Relaxed surfaces of Cd2Ge2AsP3 (C2)

Miller indices refer to the conventional cell with roughly a = 12.5 Å, b = 5.8 Å, c = 5.9 Å, beta = 117.5°. A slab's termination, or an adsorbate's site, needn't be the most stable one. Unless it was free, the lattice is the bulk crystal's, which may come from another functional.

A (201) slab with C added as an adsorbate (6 As, 1 C, 12 Cd, 12 Ge and 18 P atoms), relaxed in RPBE with the first 31 atoms held:
49
Lattice="5.9071 0 0 0 20.9816 0 0 0 23.9014" pbc="T T F"
P 2.182 2.933 6.408
P 4.217 9.412 6.5
P 1.396 19.997 6.907
Ge 5.294 11.54 7.022
As 3.715 4.596 7.102
As 1.034 15.696 7.23
Ge 2.741 0.887 7.292
Cd 0.048 7.852 7.26
Cd 2.644 17.791 7.615
Cd 5.891 3.2 7.885
P 1.553 11.405 7.932
Cd 2.7 13.865 8.124
Ge 2.948 9.525 8.525
P 4.626 1.001 8.586
Ge 0.057 20.051 8.885
P 1.779 7.448 8.977
P 4.672 18.081 9.236
Ge 2.933 5.308 9.393
Ge 0.11 16.085 9.479
P 4.492 14.267 9.964
P 1.334 3.726 10.12
Cd 0.159 12.173 10.102
Cd 2.982 1.729 10.537
As 4.369 10.078 10.484
Cd 0.028 7.902 10.865
As 1.416 20.534 10.918
P 4.288 5.905 11.282
Cd 3.112 18.439 11.299
P 1.538 16.345 11.437
Ge 3.064 14.527 11.922
Ge 5.887 4.322 12.009
P 1.711 12.527 12.145
Ge 3.012 10.578 12.505
P 4.797 2.316 12.631
P 1.639 8.658 12.837
Ge 0.222 20.296 13.087
Cd 5.534 16.691 13.248
C 0.109 1.304 13.442
Cd 2.947 6.527 13.51
P 4.204 19.055 13.571
Cd 5.622 12.849 13.763
Ge 5.675 8.841 14.142
Cd 3.072 3.496 14.224
As 3.936 14.839 14.193
As 0.638 5.086 14.354
P 1.49 1.422 14.466
P 4.324 10.679 14.5
Ge 2.146 19.979 14.849
P 5.108 6.838 15.072

A (201) slab with C added as an adsorbate (6 As, 1 C, 12 Cd, 12 Ge and 18 P atoms), relaxed in RPBE with the first 31 atoms held:
49
Lattice="5.9071 0 0 0 20.9816 0 0 0 23.9014" pbc="T T F"
P 2.182 2.933 6.408
P 4.217 9.412 6.5
P 1.396 19.997 6.907
Ge 5.294 11.54 7.022
As 3.715 4.596 7.102
As 1.034 15.696 7.23
Ge 2.741 0.887 7.292
Cd 0.048 7.852 7.26
Cd 2.644 17.791 7.615
Cd 5.891 3.2 7.885
P 1.553 11.405 7.932
Cd 2.7 13.865 8.124
Ge 2.948 9.525 8.525
P 4.626 1.001 8.586
Ge 0.057 20.051 8.885
P 1.779 7.448 8.977
P 4.672 18.081 9.236
Ge 2.933 5.308 9.393
Ge 0.11 16.085 9.479
P 4.492 14.267 9.964
P 1.334 3.726 10.12
Cd 0.159 12.173 10.102
Cd 2.982 1.729 10.537
As 4.369 10.078 10.484
Cd 0.028 7.902 10.865
As 1.416 20.534 10.918
P 4.288 5.905 11.282
Cd 3.112 18.439 11.299
P 1.538 16.345 11.437
Ge 3.064 14.527 11.922
Ge 5.887 4.322 12.009
P 1.702 12.538 12.162
P 4.653 2.288 12.505
Ge 2.981 10.57 12.502
Ge 5.88 0.217 12.89
P 1.582 8.654 12.89
Cd 5.644 16.857 13.262
P 4.537 19.281 13.441
Cd 2.977 6.483 13.453
C 1.118 4.583 13.619
Cd 2.443 2.684 13.809
Cd 5.599 12.909 13.774
Ge 5.622 8.891 14.202
As 3.991 14.982 14.157
Ge 2.34 19.309 14.266
P 4.274 10.741 14.496
P 1.447 0.498 14.692
As 0.855 5.519 15.192
P 4.887 7.004 15.242

A (201) slab with C added as an adsorbate (6 As, 1 C, 12 Cd, 12 Ge and 18 P atoms), relaxed in RPBE with the first 31 atoms held:
49
Lattice="5.9071 0 0 0 20.9816 0 0 0 23.9014" pbc="T T F"
P 2.182 2.933 6.408
P 4.217 9.412 6.5
P 1.396 19.997 6.907
Ge 5.294 11.54 7.022
As 3.715 4.596 7.102
As 1.034 15.696 7.23
Ge 2.741 0.887 7.292
Cd 0.048 7.852 7.26
Cd 2.644 17.791 7.615
Cd 5.891 3.2 7.885
P 1.553 11.405 7.932
Cd 2.7 13.865 8.124
Ge 2.948 9.525 8.525
P 4.626 1.001 8.586
Ge 0.057 20.051 8.885
P 1.779 7.448 8.977
P 4.672 18.081 9.236
Ge 2.933 5.308 9.393
Ge 0.11 16.085 9.479
P 4.492 14.267 9.964
P 1.334 3.726 10.12
Cd 0.159 12.173 10.102
Cd 2.982 1.729 10.537
As 4.369 10.078 10.484
Cd 0.028 7.902 10.865
As 1.416 20.534 10.918
P 4.288 5.905 11.282
Cd 3.112 18.439 11.299
P 1.538 16.345 11.437
Ge 3.064 14.527 11.922
Ge 5.887 4.322 12.009
P 1.688 12.566 12.149
P 4.696 2.223 12.472
Ge 2.958 10.603 12.484
Ge 5.892 0.148 12.891
P 1.572 8.726 12.919
Cd 5.661 16.821 13.269
P 4.511 19.234 13.448
Cd 3.163 6.695 13.601
Cd 5.596 12.94 13.767
Cd 2.763 2.154 14.108
As 1.327 4.619 14.075
As 3.974 14.994 14.163
Ge 5.609 9.026 14.27
Ge 2.334 19.101 14.317
P 4.212 10.828 14.492
C 5.141 7.232 14.704
P 1.325 0.242 14.841
P 0.532 6.378 15.375

A (201) slab with C added as an adsorbate (6 As, 1 C, 12 Cd, 12 Ge and 18 P atoms), relaxed in RPBE with the first 31 atoms held:
49
Lattice="5.9071 0 0 0 20.9816 0 0 0 23.9014" pbc="T T F"
P 2.182 2.933 6.408
P 4.217 9.412 6.5
P 1.396 19.997 6.907
Ge 5.294 11.54 7.022
As 3.715 4.596 7.102
As 1.034 15.696 7.23
Ge 2.741 0.887 7.292
Cd 0.048 7.852 7.26
Cd 2.644 17.791 7.615
Cd 5.891 3.2 7.885
P 1.553 11.405 7.932
Cd 2.7 13.865 8.124
Ge 2.948 9.525 8.525
P 4.626 1.001 8.586
Ge 0.057 20.051 8.885
P 1.779 7.448 8.977
P 4.672 18.081 9.236
Ge 2.933 5.308 9.393
Ge 0.11 16.085 9.479
P 4.492 14.267 9.964
P 1.334 3.726 10.12
Cd 0.159 12.173 10.102
Cd 2.982 1.729 10.537
As 4.369 10.078 10.484
Cd 0.028 7.902 10.865
As 1.416 20.534 10.918
P 4.288 5.905 11.282
Cd 3.112 18.439 11.299
P 1.538 16.345 11.437
Ge 3.064 14.527 11.922
Ge 5.887 4.322 12.009
P 1.695 12.565 12.158
P 4.67 2.241 12.475
Ge 2.979 10.617 12.488
Ge 5.881 0.169 12.891
P 1.576 8.724 12.896
Cd 5.662 16.842 13.275
P 4.513 19.244 13.441
Cd 2.923 6.598 13.515
Cd 5.602 12.935 13.778
Cd 2.666 2.303 14.07
As 1.237 4.685 14.136
Ge 5.561 8.911 14.1
As 3.984 14.988 14.161
Ge 2.324 19.137 14.287
P 4.273 10.766 14.487
C 4.845 7.259 14.743
P 1.352 0.28 14.804
P 5.123 5.695 15.2

A (201) slab (6 As, 12 Cd, 12 Ge and 18 P atoms), relaxed in RPBE with the first 31 atoms held:
48
Lattice="5.9071 0 0 0 20.9816 0 0 0 23.9014" pbc="T T F"
P 2.182 2.933 6.408
P 4.217 9.412 6.5
P 1.396 19.997 6.907
Ge 5.294 11.54 7.022
As 3.715 4.596 7.102
As 1.034 15.696 7.23
Ge 2.741 0.887 7.292
Cd 0.048 7.852 7.26
Cd 2.644 17.791 7.615
Cd 5.891 3.2 7.885
P 1.553 11.405 7.932
Cd 2.7 13.865 8.124
Ge 2.948 9.525 8.525
P 4.626 1.001 8.586
Ge 0.057 20.051 8.885
P 1.779 7.448 8.977
P 4.672 18.081 9.236
Ge 2.933 5.308 9.393
Ge 0.11 16.085 9.479
P 4.492 14.267 9.964
P 1.334 3.726 10.12
Cd 0.159 12.173 10.102
Cd 2.982 1.729 10.537
As 4.369 10.078 10.484
Cd 0.028 7.902 10.865
As 1.416 20.534 10.918
P 4.288 5.905 11.282
Cd 3.112 18.439 11.299
P 1.538 16.345 11.437
Ge 3.064 14.527 11.922
Ge 5.887 4.322 12.009
P 1.717 12.535 12.163
P 4.732 2.182 12.427
Ge 3.01 10.566 12.516
P 1.674 8.633 12.815
Ge 5.9 0.107 12.874
Cd 5.648 16.743 13.271
Cd 2.934 6.432 13.513
P 4.506 19.207 13.472
Cd 5.597 12.829 13.784
Cd 3.002 1.771 14.142
Ge 5.693 8.745 14.103
As 3.982 14.919 14.173
As 0.761 5.037 14.294
Ge 2.34 19.077 14.381
P 4.353 10.622 14.492
P 1.259 0.221 14.903
P 5.133 6.697 14.982

A (30-1) slab (4 As, 8 Cd, 8 Ge and 12 P atoms), relaxed in RPBE:
32
Lattice="5.9071 0 0 0 16.4077 0 0 0 20.7581" pbc="T T F"
P 1.332 10.808 6.95
As 1.15 14.683 7.029
P 1.739 6.524 7.134
P 1.45 2.088 7.308
Cd 0.308 4.472 7.624
Cd 0.237 8.533 7.702
Ge 0.24 12.535 7.851
Ge 0.134 0.296 7.958
Cd 2.744 10.444 9.201
Cd 2.88 14.58 9.182
Ge 2.779 2.318 9.274
As 4.122 4.386 9.325
Ge 2.647 6.445 9.275
P 4.236 0.379 9.39
P 4.219 8.285 9.46
P 4.44 12.509 9.45
P 1.486 2.217 11.308
P 1.266 6.441 11.298
As 1.169 10.34 11.433
P 1.283 14.347 11.368
Ge 5.601 8.281 11.483
Ge 5.733 12.408 11.484
Cd 5.834 0.146 11.576
Cd 5.698 4.282 11.557
Ge 3.087 14.429 12.8
Ge 3.193 2.191 12.907
Cd 3.191 6.193 13.056
Cd 3.262 10.254 13.134
P 4.404 12.638 13.45
P 4.693 8.202 13.624
As 4.104 0.043 13.729
P 4.286 3.918 13.808

A (30-1) slab with C added as an adsorbate (4 As, 1 C, 8 Cd, 8 Ge and 12 P atoms), relaxed in RPBE with the first 16 atoms held:
33
Lattice="5.9071 0 0 0 16.4077 0 0 0 20.7581" pbc="T T F"
P 1.332 10.808 5.7
As 1.15 14.683 5.779
P 1.739 6.524 5.884
P 1.45 2.088 6.058
Cd 0.308 4.472 6.374
Cd 0.237 8.533 6.452
Ge 0.24 12.535 6.601
Ge 0.134 0.296 6.708
Cd 2.88 14.58 7.932
Ge 2.779 2.318 8.024
Ge 2.647 6.445 8.025
Cd 2.744 10.444 7.951
P 4.236 0.379 8.14
As 4.122 4.386 8.075
P 4.219 8.285 8.21
P 4.44 12.509 8.2
P 1.193 6.371 9.987
P 1.529 2.125 10.1
Ge 5.597 8.274 10.21
As 1.183 10.308 10.191
Ge 5.754 12.394 10.23
P 1.319 14.33 10.173
Cd 5.662 4.168 10.273
Cd 5.685 0.053 10.5
C 2.494 2.665 11.436
Cd 3.022 6.448 11.749
Ge 3.094 14.37 11.699
Cd 3.288 10.231 11.897
P 3.76 3.676 12.07
P 4.462 12.551 12.202
P 4.75 8.153 12.395
As 4.088 16.279 12.744
Ge 2.562 1.919 13.354

A (30-1) slab with C added as an adsorbate (4 As, 1 C, 8 Cd, 8 Ge and 12 P atoms), relaxed in RPBE with the first 16 atoms held:
33
Lattice="5.9071 0 0 0 16.4077 0 0 0 20.7581" pbc="T T F"
P 1.332 10.808 5.7
As 1.15 14.683 5.779
P 1.739 6.524 5.884
P 1.45 2.088 6.058
Cd 0.308 4.472 6.374
Cd 0.237 8.533 6.452
Ge 0.24 12.535 6.601
Ge 0.134 0.296 6.708
Cd 2.88 14.58 7.932
Ge 2.779 2.318 8.024
Ge 2.647 6.445 8.025
Cd 2.744 10.444 7.951
P 4.236 0.379 8.14
As 4.122 4.386 8.075
P 4.219 8.285 8.21
P 4.44 12.509 8.2
P 1.275 6.433 10.043
P 1.509 2.18 10.061
P 1.284 14.398 10.062
Ge 5.582 8.262 10.22
As 1.1 10.37 10.178
Ge 5.727 12.517 10.216
Cd 5.725 4.247 10.323
Cd 5.762 0.157 10.396
C 4.327 13.002 11.503
Ge 3.211 2.141 11.67
Ge 2.974 14.449 11.702
Cd 3.212 6.058 11.778
Cd 2.903 9.706 11.986
P 4.746 8.077 12.4
As 4.103 0.075 12.602
P 4.33 3.869 12.57
P 3.473 12.44 12.862

A (30-1) slab with C added as an adsorbate (4 As, 1 C, 8 Cd, 8 Ge and 12 P atoms), relaxed in RPBE with the first 16 atoms held:
33
Lattice="5.9071 0 0 0 16.4077 0 0 0 20.7581" pbc="T T F"
P 1.332 10.808 5.7
As 1.15 14.683 5.779
P 1.739 6.524 5.884
P 1.45 2.088 6.058
Cd 0.308 4.472 6.374
Cd 0.237 8.533 6.452
Ge 0.24 12.535 6.601
Ge 0.134 0.296 6.708
Cd 2.88 14.58 7.932
Ge 2.779 2.318 8.024
Ge 2.647 6.445 8.025
Cd 2.744 10.444 7.951
P 4.236 0.379 8.14
As 4.122 4.386 8.075
P 4.219 8.285 8.21
P 4.44 12.509 8.2
P 1.461 2.185 10.019
P 1.184 6.428 9.989
P 1.311 14.356 10.117
Ge 5.605 8.332 10.199
As 1.201 10.365 10.202
Ge 5.758 12.437 10.223
Cd 5.793 0.134 10.334
Cd 5.709 4.233 10.37
Ge 3.084 14.445 11.602
Ge 2.957 2.081 11.795
Cd 2.917 6.771 11.765
C 4.231 3.626 11.878
Cd 3.314 10.363 11.917
P 4.471 12.681 12.215
P 4.777 8.277 12.406
As 4.105 0.01 12.526
P 3.185 3.943 13.186

A (30-1) slab with C added as an adsorbate (4 As, 1 C, 8 Cd, 8 Ge and 12 P atoms), relaxed in RPBE with the first 16 atoms held:
33
Lattice="5.9071 0 0 0 16.4077 0 0 0 20.7581" pbc="T T F"
P 1.332 10.808 5.7
As 1.15 14.683 5.779
P 1.739 6.524 5.884
P 1.45 2.088 6.058
Cd 0.308 4.472 6.374
Cd 0.237 8.533 6.452
Ge 0.24 12.535 6.601
Ge 0.134 0.296 6.708
Cd 2.88 14.58 7.932
Ge 2.779 2.318 8.024
Ge 2.647 6.445 8.025
Cd 2.744 10.444 7.951
P 4.236 0.379 8.14
As 4.122 4.386 8.075
P 4.219 8.285 8.21
P 4.44 12.509 8.2
P 1.156 6.419 9.975
P 1.542 2.136 10.081
P 1.326 14.348 10.12
Cd 5.758 4.088 10.212
Ge 5.607 8.347 10.187
As 1.203 10.366 10.187
Ge 5.771 12.444 10.215
Cd 5.795 0.142 10.335
Ge 3.128 14.455 11.582
Cd 2.89 6.954 11.659
Cd 3.313 10.415 11.891
P 4.497 12.679 12.208
Ge 2.523 2.015 12.276
C 3.996 3.335 12.28
P 4.782 8.329 12.399
As 4.107 0.013 12.477
P 5.014 4.415 12.896

A (30-1) slab with C added as an adsorbate (4 As, 1 C, 8 Cd, 8 Ge and 12 P atoms), relaxed in RPBE with the first 16 atoms held:
33
Lattice="5.9071 0 0 0 16.4077 0 0 0 20.7581" pbc="T T F"
P 1.332 10.808 5.7
As 1.15 14.683 5.779
P 1.739 6.524 5.884
P 1.45 2.088 6.058
Cd 0.308 4.472 6.374
Cd 0.237 8.533 6.452
Ge 0.24 12.535 6.601
Ge 0.134 0.296 6.708
Cd 2.88 14.58 7.932
Ge 2.779 2.318 8.024
Ge 2.647 6.445 8.025
Cd 2.744 10.444 7.951
P 4.236 0.379 8.14
As 4.122 4.386 8.075
P 4.219 8.285 8.21
P 4.44 12.509 8.2
P 1.136 6.38 9.969
P 1.527 2.224 10.089
P 1.323 14.363 10.128
Ge 5.614 8.324 10.191
As 1.206 10.36 10.194
Ge 5.775 12.439 10.212
Cd 5.814 0.179 10.314
Cd 5.612 4.1 10.346
Ge 3.133 14.449 11.575
Cd 2.899 6.858 11.657
Cd 3.328 10.375 11.898
C 4.336 3.895 12.15
P 4.492 12.672 12.204
Ge 2.346 1.851 12.281
P 4.77 8.279 12.394
As 4.117 0.024 12.463
P 3.438 3.877 13.486

A (30-1) slab (4 As, 8 Cd, 8 Ge and 12 P atoms), relaxed in RPBE with the first 16 atoms held:
32
Lattice="5.9071 0 0 0 16.4077 0 0 0 20.7581" pbc="T T F"
P 1.332 10.808 5.7
As 1.15 14.683 5.779
P 1.739 6.524 5.884
P 1.45 2.088 6.058
Cd 0.308 4.472 6.374
Cd 0.237 8.533 6.452
Ge 0.24 12.535 6.601
Ge 0.134 0.296 6.708
Cd 2.88 14.58 7.932
Ge 2.779 2.318 8.024
Ge 2.647 6.445 8.025
Cd 2.744 10.444 7.951
P 4.236 0.379 8.14
As 4.122 4.386 8.075
P 4.219 8.285 8.21
P 4.44 12.509 8.2
P 1.108 6.319 9.944
Ge 5.553 8.191 10.212
As 1.141 10.238 10.176
Ge 5.728 12.327 10.231
P 1.304 14.26 10.168
P 1.809 2.501 10.282
Cd 5.583 3.991 10.272
Cd 5.524 16.252 10.466
P 3.29 3.463 11.631
Cd 2.961 6.15 11.72
Ge 3.042 14.216 11.726
Cd 3.226 10.075 11.886
P 4.411 12.408 12.196
P 4.627 7.973 12.354
Ge 2.081 1.537 12.585
As 3.955 16.207 12.663
